Relaxed surfaces of GeO2 (P3121)

Miller indices refer to the conventional cell with roughly a = 5.0 Å, c = 5.7 Å. A slab's termination, or an adsorbate's site, needn't be the most stable one. Unless it was free, the lattice is the bulk crystal's, which may come from another functional.

A (0001) slab (9 Ge and 18 O atoms), relaxed in r2SCAN with the first 13 atoms held:
27
Lattice="4.9939 0 0 -2.497 4.3249 0 0 0 30.0662" pbc="T T F"
Ge 2.256 0 11.248
O -1.273 3.018 11.762
O 3.25 0.407 12.627
Ge -1.128 1.953 13.141
O 0.52 1.713 13.654
O 3.017 2.612 14.52
Ge 1.369 2.371 15.033
O 0.753 3.918 15.546
O 1.224 1.307 16.412
Ge 2.256 0 16.926
O -1.273 3.018 17.439
O 3.25 0.407 18.305
Ge -1.128 1.953 18.818
O 2.722 0.824 7.783
O 0.379 2.33 7.875
O -2.216 3.85 8
Ge 1.105 3.805 8.434
Ge 1.153 0.932 8.529
O 1.041 3.837 10.17
O 1.237 1.059 10.297
O 0.298 1.601 19.769
O 2.802 2.82 19.896
Ge 0.23 1.465 21.537
Ge 2.743 2.86 21.633
O 4.443 0.006 22.066
O 1.829 1.493 22.192
O -0.647 2.77 22.284
